Relaxed structures from a DFT study of the Σ27 (115)[1-10] symmetric tilt grain boundary in L12 Al3Sc

They can include metastable forms and reference structures, such as a clean host or a free molecule. Learned potentials proposed many of the starting structures, and made any amorphous part.

One form of the boundary (96 Al and 32 Sc atoms), relaxed in r2SCAN:
128
Lattice="5.7793 0 0 2.8897 15.0152 0 0 0 25.9107" pbc="T T T"
Al 2.887 6.115 0.379
Al 5.782 6.115 0.379
Al 4.335 13.633 0.438
Sc 7.224 13.645 0.432
Sc 1.445 1.407 1.179
Al 4.335 1.422 1.174
Al 2.887 8.933 1.208
Al 5.782 8.933 1.208
Sc 4.335 4.185 1.947
Al 1.445 4.187 1.988
Al 2.885 11.696 2.033
Al 5.784 11.696 2.033
Sc 1.445 6.976 2.716
Al 4.335 6.958 2.739
Al 2.893 14.472 2.797
Al 5.776 14.472 2.797
Al 2.878 2.257 3.525
Al 5.791 2.257 3.525
Sc 4.335 9.726 3.591
Al 7.224 9.74 3.614
Al 2.854 5.069 4.348
Al 5.815 5.069 4.348
Al 4.335 12.515 4.401
Sc 7.224 12.584 4.432
Sc 1.445 0.243 5.135
Al 4.335 0.324 5.122
Al 2.863 7.704 5.109
Al 5.806 7.704 5.109
Al 1.445 3.158 5.831
Sc 4.335 3.215 5.804
Al 2.877 10.679 5.919
Al 5.792 10.679 5.919
Al 2.908 1.26 7.271
Al 5.761 1.26 7.271
Sc 1.445 5.8 7.283
Sc 4.335 8.66 7.27
Al 7.224 8.714 7.256
Al 2.843 13.343 7.273
Al 5.826 13.343 7.273
Al 4.335 5.794 7.72
Al 2.877 10.664 8.629
Al 5.792 10.664 8.629
Al 1.445 3.108 8.718
Sc 4.335 3.11 8.825
Sc 1.445 0.209 9.408
Al 4.335 0.267 9.42
Al 2.859 7.686 9.426
Al 5.81 7.686 9.426
Sc 7.224 12.544 10.138
Al 2.86 5.04 10.183
Al 5.81 5.04 10.183
Al 4.335 12.487 10.164
Sc 4.335 9.699 10.955
Al 7.224 9.716 10.955
Al 2.873 2.206 11.05
Al 5.796 2.206 11.05
Sc 1.445 6.94 11.818
Al 4.335 6.923 11.792
Al 2.895 14.434 11.763
Al 5.774 14.434 11.763
Al 2.888 11.663 12.531
Al 5.781 11.663 12.531
Sc 4.335 4.149 12.607
Al 1.445 4.155 12.587
Al 2.887 8.9 13.334
Al 5.782 8.9 13.334
Sc 1.445 1.37 13.387
Al 4.335 1.383 13.393
Al 4.335 13.593 14.13
Sc 7.224 13.608 14.134
Al 2.887 6.082 14.164
Al 5.782 6.082 14.164
Sc 4.335 10.83 14.903
Al 7.224 10.829 14.943
Al 2.885 3.32 14.988
Al 5.784 3.32 14.988
Sc 7.224 8.039 15.671
Al 4.335 8.057 15.694
Al 2.893 0.543 15.752
Al 5.776 0.543 15.752
Sc 4.335 5.289 16.546
Al 2.878 12.758 16.481
Al 5.791 12.758 16.481
Al 1.445 5.275 16.569
Al 2.854 9.946 17.304
Al 5.815 9.946 17.304
Sc 1.445 2.431 17.388
Al 4.335 2.501 17.356
Al 2.863 7.311 18.065
Al 5.806 7.311 18.065
Al 4.335 14.691 18.078
Sc 7.224 14.772 18.09
Sc 4.335 11.8 18.759
Al 7.224 11.857 18.787
Al 2.877 4.336 18.875
Al 5.792 4.336 18.875
Al 2.843 1.672 20.228
Al 5.826 1.672 20.228
Al 1.445 6.301 20.212
Sc 4.335 6.355 20.225
Sc 7.224 9.215 20.238
Al 2.908 13.755 20.227
Al 5.761 13.755 20.227
Al 4.335 9.221 20.676
Al 2.877 4.351 21.584
Al 5.792 4.351 21.584
Al 7.224 11.907 21.673
Sc 4.335 11.905 21.78
Al 2.859 7.329 22.381
Al 5.81 7.329 22.381
Al 4.335 14.748 22.376
Sc 7.224 14.806 22.363
Sc 1.445 2.471 23.093
Al 4.335 2.528 23.12
Al 2.86 9.975 23.138
Al 5.81 9.975 23.138
Al 1.445 5.299 23.91
Sc 4.335 5.316 23.91
Al 2.873 12.809 24.006
Al 5.796 12.809 24.006
Al 2.895 0.581 24.718
Al 5.774 0.581 24.718
Al 4.335 8.092 24.748
Sc 7.224 8.075 24.773
Al 2.888 3.352 25.486
Al 5.781 3.352 25.486
Al 7.224 10.86 25.542
Sc 4.335 10.866 25.562

One form of the boundary (102 Al and 34 Sc atoms), relaxed in r2SCAN:
136
Lattice="5.7793 0 0 2.8897 15.0152 0 0 0 27.6729" pbc="T T T"
Al 1.446 4.932 0.389
Al 4.333 4.932 0.389
Sc 5.779 12.466 0.448
Al 2.89 12.476 0.46
Al 4.329 7.763 1.15
Al 7.23 7.763 1.15
Al 2.89 0.224 1.271
Sc 5.779 0.229 1.258
Al 5.779 3.021 2.033
Al 4.326 10.534 2.016
Al 7.233 10.534 2.016
Sc 2.89 3.025 2.076
Sc 5.779 5.844 2.645
Al 2.89 5.803 2.702
Al 4.33 13.297 2.896
Al 7.229 13.297 2.896
Sc 2.89 8.527 3.483
Al 5.779 8.574 3.452
Al 1.429 1.032 3.633
Al 4.351 1.032 3.633
Al 1.403 4.103 4.405
Al 4.377 4.103 4.405
Al 2.89 11.297 4.443
Sc 5.779 11.315 4.413
Al 5.779 14.074 5.313
Sc 2.89 14.168 5.438
Al 2.89 6.451 5.493
Sc 2.89 1.958 5.809
Al 5.779 2.175 5.835
Sc 5.779 6.697 5.79
Al 4.249 9.163 5.857
Al 7.31 9.163 5.857
Al 4.343 12.07 6.822
Al 7.216 12.07 6.822
Al 1.502 4.626 7.079
Al 4.277 4.626 7.079
Sc 5.779 9.833 8.077
Al 2.89 10.002 8.098
Al 1.406 2.203 8.15
Al 4.373 2.203 8.15
Sc 2.89 7.043 8.45
Al 4.297 14.428 8.473
Al 7.262 14.428 8.473
Al 5.779 7.036 8.758
Al 2.89 4.198 9.487
Sc 5.779 4.243 9.574
Al 4.317 11.817 9.57
Al 7.242 11.817 9.57
Al 5.779 1.397 10.332
Al 4.315 8.933 10.314
Al 7.243 8.933 10.314
Sc 2.89 1.37 10.367
Al 1.473 6.182 11.037
Al 4.306 6.182 11.037
Sc 2.89 13.69 11.145
Al 5.779 13.664 11.1
Al 1.459 3.379 11.903
Al 4.321 3.379 11.903
Al 2.89 10.901 11.888
Sc 5.779 10.907 11.886
Al 5.779 8.101 12.63
Al 1.45 0.584 12.721
Al 4.329 0.584 12.721
Sc 2.89 8.116 12.668
Al 2.89 5.32 13.443
Sc 5.779 5.307 13.449
Al 4.336 12.835 13.507
Al 7.223 12.835 13.507
Al 4.336 10.083 14.225
Al 7.223 10.083 14.225
Sc 2.89 2.549 14.284
Al 5.779 2.539 14.296
Al 1.439 7.252 14.986
Al 4.34 7.252 14.986
Sc 2.89 14.786 15.095
Al 5.779 14.791 15.107
Al 1.437 4.482 15.853
Al 4.343 4.482 15.853
Al 2.89 11.994 15.87
Sc 5.779 11.991 15.912
Sc 2.89 9.171 16.482
Al 5.779 9.212 16.539
Al 1.44 1.718 16.733
Al 4.339 1.718 16.733
Al 2.89 6.442 17.288
Sc 5.779 6.488 17.32
Al 4.318 13.983 17.47
Al 7.24 13.983 17.47
Sc 2.89 3.701 18.249
Al 4.292 10.912 18.242
Al 7.266 10.912 18.242
Al 5.779 3.718 18.28
Al 2.89 0.941 19.149
Sc 5.779 0.847 19.274
Al 5.779 8.565 19.329
Sc 2.89 8.318 19.626
Sc 5.779 13.057 19.645
Al 1.359 5.852 19.694
Al 4.42 5.852 19.694
Al 2.89 12.84 19.672
Al 1.453 2.945 20.659
Al 4.326 2.945 20.659
Al 4.392 10.389 20.916
Al 7.167 10.389 20.916
Al 5.779 5.014 21.934
Sc 2.89 5.182 21.914
Al 4.296 12.812 21.987
Al 7.263 12.812 21.987
Al 1.407 0.588 22.309
Al 4.372 0.588 22.309
Sc 5.779 7.972 22.287
Al 2.89 7.98 22.594
Al 5.779 10.817 23.323
Al 1.427 3.198 23.406
Al 4.352 3.198 23.406
Sc 2.89 10.772 23.411
Al 1.426 6.082 24.151
Al 4.354 6.082 24.151
Al 2.89 13.619 24.169
Sc 5.779 13.645 24.203
Al 2.89 1.351 24.937
Al 4.363 8.833 24.873
Al 7.196 8.833 24.873
Sc 5.779 1.325 24.982
Sc 2.89 4.109 25.723
Al 5.779 4.114 25.725
Al 4.348 11.636 25.739
Al 7.21 11.636 25.739
Al 2.89 6.914 26.467
Sc 5.779 6.899 26.505
Al 4.34 14.431 26.558
Al 7.219 14.431 26.558
Al 1.446 2.18 27.344
Al 4.333 2.18 27.344
Sc 2.89 9.708 27.285
Al 5.779 9.696 27.279

One form of the boundary (90 Al and 30 Sc atoms), relaxed in r2SCAN:
120
Lattice="5.7793 0 0 2.8897 15.0152 0 0 0 24.517" pbc="T T T"
Al 1.437 4.976 0.364
Al 4.342 4.976 0.364
Al 2.89 12.452 0.48
Sc 5.779 12.454 0.474
Al 2.89 0.233 1.241
Al 4.341 7.749 1.233
Al 7.218 7.749 1.233
Sc 5.779 0.246 1.28
Sc 2.89 3.057 1.847
Al 5.779 3.025 1.927
Al 4.344 10.516 2.114
Al 7.215 10.516 2.114
Sc 5.779 5.748 2.7
Al 2.89 5.792 2.661
Al 4.349 13.262 2.849
Al 7.21 13.262 2.849
Al 1.489 1.33 3.626
Al 4.29 1.33 3.626
Sc 2.89 8.533 3.624
Al 5.779 8.513 3.658
Al 2.89 11.29 4.554
Sc 5.779 11.365 4.644
Al 5.779 3.692 4.727
Sc 2.89 3.932 5.006
Sc 2.89 14.2 5.024
Al 5.779 14.396 5.039
Al 1.361 6.391 5.069
Al 4.419 6.391 5.069
Al 4.325 9.261 6.03
Al 7.234 9.261 6.03
Al 1.389 1.878 6.311
Al 4.39 1.878 6.311
Sc 2.89 7.025 7.3
Al 5.779 7.193 7.319
Al 4.377 14.468 7.355
Al 7.182 14.468 7.355
Al 4.371 11.654 7.627
Al 7.188 11.654 7.627
Sc 5.779 4.25 7.715
Al 2.89 4.246 8.001
Al 5.779 1.433 8.723
Sc 2.89 1.477 8.809
Al 4.356 9.021 8.765
Al 7.203 9.021 8.765
Sc 2.89 13.629 9.544
Al 5.779 13.65 9.527
Al 1.423 6.14 9.555
Al 4.357 6.14 9.555
Al 2.89 10.884 10.231
Al 1.42 3.4 10.312
Al 4.36 3.4 10.312
Sc 5.779 10.916 10.314
Al 1.436 0.616 11.146
Al 4.343 0.616 11.146
Sc 2.89 8.095 11.097
Al 5.779 8.101 11.091
Al 2.89 5.315 11.926
Sc 5.779 5.333 11.941
Al 4.325 12.851 11.855
Al 7.234 12.851 11.855
Al 4.327 10.039 12.623
Al 7.232 10.039 12.623
Sc 2.89 2.561 12.733
Al 5.779 2.563 12.738
Al 1.451 7.266 13.491
Al 4.328 7.266 13.491
Sc 2.89 14.769 13.538
Al 5.779 14.782 13.499
Sc 5.779 11.958 14.105
Al 2.89 11.99 14.185
Al 1.454 4.499 14.373
Al 4.325 4.499 14.373
Al 5.779 9.224 14.92
Sc 2.89 9.267 14.958
Al 1.459 1.753 15.108
Al 4.32 1.753 15.108
Al 2.89 6.502 15.916
Sc 5.779 6.482 15.882
Al 4.379 13.685 15.884
Al 7.18 13.685 15.884
Al 5.779 3.725 16.812
Sc 2.89 3.65 16.903
Al 2.89 11.323 16.985
Al 2.89 0.619 17.297
Sc 5.779 0.815 17.283
Al 4.25 8.624 17.328
Al 7.308 8.624 17.328
Sc 5.779 11.083 17.265
Al 1.435 5.754 18.289
Al 4.344 5.754 18.289
Al 4.279 13.138 18.57
Al 7.28 13.138 18.57
Al 1.487 0.547 19.613
Al 4.293 0.547 19.613
Al 2.89 7.822 19.577
Sc 5.779 7.99 19.558
Al 1.481 3.361 19.886
Al 4.298 3.361 19.886
Sc 2.89 10.765 19.974
Al 5.779 10.769 20.26
Al 1.466 5.994 21.024
Al 4.313 5.994 21.024
Al 2.89 13.583 20.982
Sc 5.779 13.538 21.068
Al 2.89 1.365 21.785
Sc 5.779 1.386 21.803
Al 4.312 8.875 21.814
Al 7.246 8.875 21.814
Al 5.779 4.132 22.49
Sc 2.89 4.099 22.572
Al 4.309 11.615 22.57
Al 7.249 11.615 22.57
Al 2.89 6.914 23.35
Sc 5.779 6.921 23.356
Al 4.326 14.399 23.404
Al 7.233 14.399 23.404
Al 1.435 2.164 24.113
Al 4.344 2.164 24.113
Sc 2.89 9.683 24.2
Al 5.779 9.7 24.184

One form of the boundary (96 Al and 32 Sc atoms), relaxed in r2SCAN:
128
Lattice="5.7793 0 0 2.8897 15.0152 0 0 0 26.0688" pbc="T T T"
Sc 4.335 6.088 0.343
Al 1.445 6.072 0.366
Al 2.884 13.572 0.355
Al 5.785 13.572 0.355
Al 4.335 8.866 1.104
Sc 7.224 8.869 1.12
Al 2.895 1.376 1.185
Al 5.774 1.376 1.185
Al 7.224 11.644 1.93
Sc 4.335 11.652 1.892
Al 2.898 4.143 1.976
Al 5.771 4.143 1.976
Al 2.901 6.899 2.716
Al 5.768 6.899 2.716
Sc 7.224 14.42 2.705
Al 4.335 14.422 2.766
Sc 1.445 2.204 3.504
Al 2.909 9.703 3.471
Al 5.76 9.703 3.471
Al 4.335 2.16 3.595
Al 2.927 12.506 4.32
Al 5.742 12.506 4.32
Sc 4.335 4.999 4.396
Al 1.445 4.922 4.48
Sc 7.224 7.688 4.98
Al 4.335 7.75 5.076
Al 0.034 0.143 5.153
Al 2.856 0.143 5.153
Al 7.224 10.535 5.704
Al 2.947 2.986 5.902
Al 5.722 2.986 5.902
Sc 4.335 10.547 5.861
Al 7.224 13.109 6.627
Al 2.888 5.825 7.203
Al 5.781 5.825 7.203
Al 1.445 1.192 7.275
Al 2.873 8.55 7.255
Al 5.796 8.55 7.255
Sc 4.335 0.918 7.45
Sc 4.335 13.438 7.591
Al 2.873 3.13 8.632
Al 5.796 3.13 8.632
Sc 7.224 10.681 8.599
Al 4.335 10.685 8.742
Sc 4.335 7.782 9.513
Al 7.224 7.861 9.464
Al 0.061 0.238 9.585
Al 2.829 0.238 9.585
Al 4.335 5.015 10.124
Sc 1.445 5.088 10.107
Al 2.9 12.568 10.224
Al 5.769 12.568 10.224
Sc 4.335 2.244 11.007
Al 1.445 2.257 10.993
Al 2.882 9.795 11.019
Al 5.787 9.795 11.019
Al 2.879 6.974 11.786
Al 5.79 6.974 11.786
Sc 4.335 14.479 11.907
Al 7.224 14.486 11.871
Al 2.882 4.203 12.538
Al 5.787 4.203 12.538
Al 4.335 11.696 12.589
Sc 7.224 11.714 12.634
Al 2.884 1.443 13.389
Al 5.785 1.443 13.389
Sc 4.335 8.928 13.378
Al 7.224 8.943 13.401
Al 4.335 6.149 14.138
Sc 1.445 6.146 14.155
Al 2.895 13.639 14.219
Al 5.774 13.639 14.219
Sc 4.335 3.363 14.927
Al 1.445 3.371 14.964
Al 2.898 10.872 15.01
Al 5.771 10.872 15.01
Sc 1.445 0.595 15.739
Al 4.335 0.593 15.8
Al 2.901 8.116 15.75
Al 5.768 8.116 15.75
Al 2.909 5.312 16.505
Al 5.76 5.312 16.505
Sc 7.224 12.812 16.538
Al 4.335 12.855 16.63
Al 2.927 2.509 17.355
Al 5.742 2.509 17.355
Sc 4.335 10.016 17.43
Al 7.224 10.094 17.514
Sc 1.445 7.327 18.015
Al 4.335 7.265 18.11
Al 5.813 14.872 18.187
Al 8.635 14.872 18.187
Al 1.445 4.48 18.739
Sc 4.335 4.468 18.895
Al 2.947 12.029 18.937
Al 5.722 12.029 18.937
Al 1.445 1.906 19.661
Al 2.888 9.191 20.238
Al 5.781 9.191 20.238
Al 2.873 6.465 20.289
Al 5.796 6.465 20.289
Al 7.224 13.823 20.31
Sc 4.335 14.097 20.484
Sc 4.335 1.577 20.625
Sc 1.445 4.334 21.633
Al 2.873 11.885 21.667
Al 5.796 11.885 21.667
Al 4.335 4.33 21.776
Al 1.445 7.154 22.498
Sc 4.335 7.233 22.548
Al 5.84 14.777 22.62
Al 8.608 14.777 22.62
Sc 7.224 9.927 23.142
Al 4.335 10 23.158
Al 2.9 2.447 23.259
Al 5.769 2.447 23.259
Sc 4.335 12.771 24.041
Al 7.224 12.759 24.027
Al 2.882 5.22 24.054
Al 5.787 5.22 24.054
Al 2.879 8.041 24.821
Al 5.79 8.041 24.821
Al 1.445 0.529 24.906
Sc 4.335 0.536 24.942
Al 4.335 3.32 25.623
Al 2.882 10.812 25.572
Al 5.787 10.812 25.572
Sc 1.445 3.301 25.668

One form of the boundary (96 Al and 32 Sc atoms), relaxed in r2SCAN:
128
Lattice="5.7793 0 0 2.8897 15.0152 0 0 0 26.0006" pbc="T T T"
Sc 5.779 11.778 0.344
Al 2.89 11.76 0.398
Al 1.434 4.287 0.465
Al 4.345 4.287 0.465
Sc 2.89 14.552 1.107
Al 5.779 14.557 1.105
Al 1.443 7.05 1.23
Al 4.336 7.05 1.23
Sc 2.89 2.314 1.982
Al 5.779 2.319 2.015
Al 4.348 9.833 1.954
Al 7.211 9.833 1.954
Al 4.341 12.639 2.718
Al 7.218 12.639 2.718
Al 2.89 5.075 2.885
Sc 5.779 5.137 2.886
Al 1.421 0.318 3.444
Al 4.358 0.318 3.444
Sc 2.89 7.827 3.585
Al 5.779 7.905 3.566
Al 2.89 10.759 4.115
Al 1.445 3.172 4.35
Al 4.334 3.172 4.35
Sc 5.779 10.782 4.391
Sc 2.89 13.472 5.25
Al 1.406 5.777 5.647
Al 4.373 5.777 5.647
Sc 2.89 1.043 5.692
Al 5.779 1.211 5.676
Al 4.414 8.692 5.773
Al 7.145 8.692 5.773
Al 5.779 13.103 6.331
Sc 2.89 10.738 6.877
Al 1.439 3.088 7.062
Al 4.34 3.088 7.062
Al 5.779 10.566 7.264
Sc 2.89 7.488 7.792
Al 1.399 0.043 7.852
Al 4.38 0.043 7.852
Al 5.779 7.647 7.852
Sc 5.779 4.929 8.614
Al 2.89 4.855 8.668
Al 4.338 12.422 8.715
Al 7.221 12.422 8.715
Sc 2.89 2.081 9.38
Al 5.779 2.108 9.39
Al 4.299 9.662 9.368
Al 7.26 9.662 9.368
Al 1.451 6.851 10.196
Al 4.328 6.851 10.196
Al 5.779 14.311 10.236
Sc 2.89 14.375 10.287
Al 1.439 4.058 10.992
Al 4.341 4.058 10.992
Al 2.89 11.574 11.061
Sc 5.779 11.551 11.144
Al 1.441 1.311 11.77
Al 4.338 1.311 11.77
Sc 2.89 8.796 11.821
Al 5.779 8.797 11.8
Al 2.89 6.012 12.585
Sc 5.779 6.04 12.578
Al 4.329 13.508 12.619
Al 7.23 13.508 12.619
Sc 2.89 3.238 13.344
Al 5.779 3.256 13.398
Al 4.324 10.728 13.465
Al 7.235 10.728 13.465
Al 2.89 0.458 14.105
Sc 5.779 0.463 14.107
Al 4.333 7.965 14.23
Al 7.226 7.965 14.23
Al 1.458 5.182 14.954
Al 4.321 5.182 14.954
Al 2.89 12.697 15.015
Sc 5.779 12.701 14.982
Al 1.451 2.376 15.718
Al 4.328 2.376 15.718
Sc 2.89 9.878 15.886
Al 5.779 9.94 15.885
Al 4.311 14.697 16.445
Al 7.248 14.697 16.445
Al 2.89 7.11 16.566
Sc 5.779 7.188 16.585
Al 5.779 4.256 17.115
Sc 2.89 4.233 17.391
Al 4.335 11.843 17.35
Al 7.224 11.843 17.35
Sc 5.779 1.543 18.251
Al 4.296 9.238 18.647
Al 7.263 9.238 18.647
Al 2.89 13.804 18.676
Sc 5.779 13.972 18.692
Al 1.524 6.323 18.774
Al 4.255 6.323 18.774
Al 2.89 1.912 19.332
Sc 5.779 4.277 19.877
Al 4.329 11.927 20.062
Al 7.23 11.927 20.062
Al 2.89 4.449 20.264
Sc 5.779 7.527 20.792
Al 2.89 7.368 20.852
Al 4.289 14.972 20.852
Al 7.27 14.972 20.852
Sc 2.89 10.086 21.614
Al 1.448 2.593 21.715
Al 4.331 2.593 21.715
Al 5.779 10.161 21.668
Al 1.409 5.353 22.368
Al 4.37 5.353 22.368
Al 2.89 12.907 22.391
Sc 5.779 12.934 22.381
Al 2.89 0.704 23.236
Al 4.341 8.165 23.196
Al 7.218 8.165 23.196
Sc 5.779 0.64 23.287
Al 4.328 10.958 23.992
Al 7.23 10.958 23.992
Al 5.779 3.441 24.061
Sc 2.89 3.464 24.144
Al 2.89 6.219 24.801
Sc 5.779 6.219 24.822
Al 4.331 13.704 24.77
Al 7.228 13.704 24.77
Al 1.439 1.507 25.62
Al 4.34 1.507 25.62
Sc 2.89 8.976 25.578
Al 5.779 9.003 25.585

The cleaved cell (96 Al and 32 Sc atoms), relaxed in r2SCAN:
128
Lattice="5.7793 0 0 2.8897 15.0152 0 0 0 38.9107" pbc="T T F"
Sc 4.335 2.959 6.614
Al 1.445 3.178 6.686
Sc 1.445 0.323 7.327
Al 4.335 0.283 7.508
Al 2.974 7.683 7.47
Al 5.696 7.683 7.47
Al 2.912 4.988 8.083
Al 5.758 4.988 8.083
Sc 7.225 12.49 8.094
Al 4.335 12.578 8.222
Al 7.225 9.667 8.73
Sc 4.335 9.737 8.896
Al 2.875 2.208 8.965
Al 5.795 2.208 8.965
Al 2.895 14.452 9.721
Al 5.775 14.452 9.721
Sc 1.445 6.879 9.76
Al 4.335 6.905 9.781
Al 1.445 4.133 10.503
Al 2.886 11.674 10.462
Al 5.784 11.674 10.462
Sc 4.335 4.121 10.582
Al 2.877 8.895 11.247
Al 5.793 8.895 11.247
Sc 1.445 1.383 11.361
Al 4.335 1.377 11.355
Al 2.881 6.066 12.119
Al 5.789 6.066 12.119
Al 4.335 13.605 12.082
Sc 7.225 13.611 12.102
Sc 4.335 10.837 12.83
Al 2.883 3.319 12.947
Al 5.786 3.319 12.947
Al 7.225 10.833 12.896
Sc 7.225 8.044 13.606
Al 4.335 8.057 13.626
Al 2.892 0.541 13.717
Al 5.777 0.541 13.717
Al 2.886 12.76 14.436
Al 5.784 12.76 14.436
Al 1.445 5.279 14.533
Sc 4.335 5.293 14.512
Al 2.851 9.955 15.239
Al 5.819 9.955 15.239
Al 4.335 2.499 15.303
Sc 1.445 2.431 15.353
Al 2.863 7.325 16.012
Al 5.807 7.325 16.012
Al 4.335 14.686 16.032
Sc 7.225 14.777 16.056
Sc 4.335 11.789 16.721
Al 7.225 11.852 16.731
Al 2.882 4.327 16.832
Al 5.787 4.327 16.832
Al 2.843 1.671 18.192
Al 5.826 1.671 18.192
Al 1.445 6.298 18.158
Sc 4.335 6.351 18.172
Sc 7.225 9.216 18.207
Al 2.908 13.754 18.179
Al 5.762 13.754 18.179
Al 4.335 9.215 18.597
Al 2.88 4.352 19.542
Al 5.789 4.352 19.542
Al 7.225 11.903 19.607
Sc 4.335 11.898 19.724
Al 2.859 7.313 20.33
Al 5.811 7.313 20.33
Al 4.335 14.763 20.318
Sc 7.225 14.804 20.318
Sc 1.445 2.482 21.053
Al 4.335 2.531 21.069
Al 2.857 9.964 21.073
Al 5.813 9.964 21.073
Al 1.445 5.291 21.876
Sc 4.335 5.308 21.866
Al 2.873 12.812 21.94
Al 5.797 12.812 21.94
Al 2.896 0.595 22.671
Al 5.774 0.595 22.671
Al 4.335 8.072 22.693
Sc 7.225 8.056 22.709
Al 2.892 3.357 23.459
Al 5.778 3.357 23.459
Al 7.225 10.846 23.468
Sc 4.335 10.853 23.471
Al 2.892 6.117 24.262
Al 5.778 6.117 24.262
Al 4.335 13.65 24.257
Sc 7.225 13.656 24.268
Al 2.894 8.895 25.038
Al 5.776 8.895 25.038
Sc 1.445 1.427 25.054
Al 4.335 1.43 25.058
Al 2.894 11.681 25.818
Al 5.775 11.681 25.818
Al 1.445 4.187 25.854
Sc 4.335 4.185 25.857
Sc 1.445 6.96 26.638
Al 2.899 14.484 26.624
Al 5.77 14.484 26.624
Al 4.335 6.946 26.665
Sc 4.335 9.735 27.364
Al 7.225 9.742 27.38
Al 2.876 2.253 27.469
Al 5.794 2.253 27.469
Sc 7.225 12.518 28.109
Al 4.335 12.523 28.235
Al 2.879 5.016 28.261
Al 5.791 5.016 28.261
Sc 1.445 0.246 29
Al 4.335 0.256 28.972
Al 2.873 7.835 29.009
Al 5.797 7.835 29.009
Al 2.888 10.588 29.702
Al 5.782 10.588 29.702
Sc 4.335 3.08 29.833
Al 1.445 3.041 30.055
Al 4.335 5.927 30.466
Sc 1.445 5.949 30.644
Al 2.867 13.287 30.644
Al 5.803 13.287 30.644
Al 2.998 0.977 31.274
Al 5.671 0.977 31.274
Sc 4.335 8.652 31.36
Al 7.225 8.905 31.43
Al 2.965 11.152 32.296
Al 5.705 11.152 32.296

The cleaved cell (96 Al and 32 Sc atoms), relaxed in r2SCAN:
128
Lattice="5.7793 0 0 2.8897 15.0152 0 0 0 38.9107" pbc="T T F"
Sc 4.357 2.971 6.724
Al 7.247 9.658 6.73
Al 1.468 3.162 6.798
Sc 1.468 0.326 7.438
Al 2.965 7.603 7.438
Al 5.75 7.603 7.438
Al 4.357 0.275 7.602
Al 2.914 4.995 8.198
Al 5.801 4.995 8.198
Sc 7.247 12.414 8.18
Al 4.357 12.592 8.332
Sc 4.357 9.737 8.903
Al 2.9 2.211 9.075
Al 5.815 2.211 9.075
Al 7.247 9.738 9.291
Al 4.357 6.934 9.847
Al 2.908 14.448 9.827
Al 5.806 14.448 9.827
Sc 1.468 6.923 9.875
Al 1.468 4.156 10.612
Al 2.928 11.688 10.601
Al 5.787 11.688 10.601
Sc 4.357 4.15 10.676
Al 2.944 8.892 11.415
Al 5.771 8.892 11.415
Sc 1.468 1.393 11.471
Al 4.357 1.393 11.466
Al 2.907 6.095 12.233
Al 5.808 6.095 12.233
Al 4.357 13.625 12.218
Sc 7.247 13.626 12.23
Al 7.247 10.839 13.017
Sc 4.357 10.855 12.992
Al 2.907 3.34 13.057
Al 5.808 3.34 13.057
Al 2.917 0.566 13.837
Al 5.798 0.566 13.837
Al 4.357 8.071 13.786
Sc 7.247 8.051 13.758
Al 1.468 5.293 14.648
Sc 4.357 5.312 14.625
Al 2.902 12.778 14.569
Al 5.813 12.778 14.569
Al 4.357 2.523 15.413
Al 2.876 9.965 15.389
Al 5.839 9.965 15.389
Sc 1.468 2.453 15.473
Al 2.884 7.331 16.157
Al 5.83 7.331 16.157
Al 4.357 14.71 16.159
Sc 7.247 14.801 16.181
Sc 4.357 11.815 16.847
Al 7.247 11.871 16.869
Al 2.904 4.347 16.956
Al 5.811 4.347 16.956
Al 2.865 1.686 18.316
Al 5.85 1.686 18.316
Al 1.468 6.311 18.294
Sc 4.357 6.357 18.312
Sc 7.247 9.232 18.34
Al 2.93 13.774 18.307
Al 5.785 13.774 18.307
Al 4.357 9.23 18.706
Al 2.9 4.365 19.675
Al 5.815 4.365 19.675
Al 7.247 11.921 19.74
Sc 4.357 11.912 19.851
Al 4.357 14.778 20.445
Sc 7.247 14.826 20.445
Al 2.881 7.33 20.464
Al 5.834 7.33 20.464
Sc 1.468 2.496 21.189
Al 4.357 2.549 21.202
Al 2.882 9.98 21.205
Al 5.833 9.98 21.205
Al 1.468 5.308 22.012
Sc 4.357 5.325 21.999
Al 2.894 12.823 22.067
Al 5.821 12.823 22.067
Al 2.919 0.607 22.801
Al 5.796 0.607 22.801
Al 4.357 8.092 22.828
Sc 7.247 8.075 22.844
Al 2.915 3.375 23.592
Al 5.8 3.375 23.592
Sc 4.357 10.868 23.609
Al 7.247 10.863 23.61
Al 2.914 6.139 24.396
Al 5.801 6.139 24.396
Al 4.357 13.659 24.383
Sc 7.247 13.667 24.387
Sc 1.468 1.44 25.181
Al 4.357 1.437 25.186
Al 2.914 8.918 25.183
Al 5.801 8.918 25.183
Al 1.468 4.207 25.98
Sc 4.357 4.203 25.994
Al 2.913 11.697 25.962
Al 5.802 11.697 25.962
Al 2.922 14.472 26.742
Al 5.793 14.472 26.742
Sc 1.468 6.981 26.777
Al 4.357 6.971 26.799
Sc 4.357 9.76 27.515
Al 2.897 2.266 27.586
Al 5.818 2.266 27.586
Al 7.247 9.757 27.555
Sc 7.247 12.504 28.291
Al 2.904 5.034 28.391
Al 5.811 5.034 28.391
Al 4.357 12.517 28.391
Sc 1.468 0.264 29.085
Al 4.357 0.272 29.058
Al 2.907 7.842 29.17
Al 5.808 7.842 29.17
Sc 4.357 3.089 29.952
Al 2.897 10.596 29.983
Al 5.818 10.596 29.983
Al 1.468 3.034 30.162
Al 4.357 5.923 30.61
Sc 1.468 5.894 30.782
Al 2.923 13.318 30.755
Al 5.791 13.318 30.755
Al 3.016 0.999 31.368
Al 5.699 0.999 31.368
Al 7.247 8.752 31.45
Sc 4.357 8.62 31.564
Al 4.357 11.368 32.187
